Relaxed structures: GdO2

In GdO2, one O atom in 16 (4-fold site) was replaced by N or S. All runs used one cell of 24 atoms, in which the atoms and the lattice relaxed.

N substituting for O (4-fold site) in GdO2 (C2/m), 1 in 16, spin-polarized, relaxed in PBEsol:
24
Lattice="0.8586 3.8636 -6.2211 0.8586 -3.8636 -6.2211 -6.5831 -3.8636 -0.0262" pbc="T T T"
Gd -3.786 -3.864 -11.034
Gd -0.493 -1.933 -11.026
O -4.696 -1.925 -9.786
O -1.424 0 -9.759
O -2.592 -3.864 -8.93
O 0.692 -1.925 -8.912
Gd -3.514 -1.944 -7.677
Gd -0.228 0 -7.64
N -4.595 -3.864 -7.129
O -1.316 -1.938 -7.114
O -4.618 0 -7.132
O -1.316 1.938 -7.114
O -3.546 -5.805 -5.342
O -0.26 -3.864 -5.327
O -3.546 -1.922 -5.342
O -0.271 0 -5.327
Gd -4.64 -3.864 -4.826
Gd -1.352 -1.93 -4.805
O -5.555 -1.939 -3.565
O -2.237 0 -3.561
O -3.474 -3.864 -2.693
O -0.166 -1.938 -2.691
Gd -4.373 -1.919 -1.456
Gd -1.084 0 -1.433

N substituting for O (4-fold site) in GdO2 (C2/m), 1 in 16, spin-polarized, relaxed in r2SCAN:
24
Lattice="0.8787 3.8888 -6.2795 0.8787 -3.8888 -6.2795 -6.6553 -3.8888 -0.0151" pbc="T T T"
Gd -3.806 -3.889 -11.126
Gd -0.481 -1.945 -11.121
O -1.411 0 -9.863
O -4.735 -1.938 -9.844
O -2.598 -3.889 -9.023
O 0.703 -1.941 -8.989
Gd -3.515 -1.944 -7.747
Gd -0.264 0 -7.731
N -4.645 -3.889 -7.203
O -1.327 -1.953 -7.179
O -4.64 0 -7.199
O -1.327 1.953 -7.179
O -3.585 -5.837 -5.389
O -0.243 -3.889 -5.386
O -3.585 -1.941 -5.389
O -0.264 0 -5.379
Gd -4.695 -3.889 -4.819
Gd -1.359 -1.944 -4.841
O -5.614 -1.951 -3.565
O -2.249 0 -3.586
O -3.484 -3.889 -2.707
O -0.176 -1.948 -2.71
Gd -4.394 -1.945 -1.467
Gd -1.081 0 -1.449

S substituting for O (4-fold site) in GdO2 (C2/m), 1 in 16, spin-polarized, relaxed in PBEsol:
24
Lattice="0.7822 3.8544 -6.14 0.7822 -3.8544 -6.14 -6.9977 -3.8544 -0.1666" pbc="T T T"
O -3.072 -1.957 -11.463
O 0.434 0 -11.397
Gd -4.335 -3.854 -10.93
Gd -0.823 -1.952 -10.923
O -5.171 -1.865 -9.674
O -1.657 0 -9.738
O -2.955 -3.854 -8.936
O 0.476 -1.995 -8.931
Gd -3.709 -1.797 -7.631
Gd -0.604 0 -7.647
S -5.146 -3.854 -7.364
O -5.019 0 -7.155
O -1.552 -1.947 -7.084
O -1.552 1.947 -7.084
O -3.855 -1.897 -5.323
O -0.422 0 -5.283
Gd -5.175 -3.854 -4.765
Gd -1.606 -1.903 -4.783
O -5.953 -1.99 -3.534
O -2.405 0 -3.459
O -3.685 -3.854 -2.826
O -0.306 -1.859 -2.791
Gd -4.491 -2.058 -1.491
Gd -1.054 0 -1.426

S substituting for O (4-fold site) in GdO2 (C2/m), 1 in 16, spin-polarized, relaxed in r2SCAN:
24
Lattice="0.7987 3.878 -6.2184 0.7987 -3.878 -6.2184 -7.0348 -3.878 -0.1546" pbc="T T T"
O -3.06 -1.975 -11.602
O 0.463 0 -11.55
Gd -4.326 -3.878 -11.066
Gd -0.801 -1.963 -11.06
O -5.177 -1.878 -9.784
O -1.649 0 -9.849
O 0.497 -2.013 -9.05
O -2.951 -3.878 -9.05
Gd -3.719 -1.812 -7.723
Gd -0.596 0 -7.743
S -5.166 -3.878 -7.413
O -1.549 -1.955 -7.17
O -5.028 0 -7.241
O -1.549 1.955 -7.17
O -3.859 -1.903 -5.384
O -0.421 0 -5.344
Gd -5.191 -3.878 -4.801
Gd -1.599 -1.915 -4.842
O -5.976 -2 -3.566
O -2.415 0 -3.495
O -3.696 -3.878 -2.849
O -0.302 -1.865 -2.832
Gd -4.518 -2.067 -1.504
Gd -1.063 0 -1.445
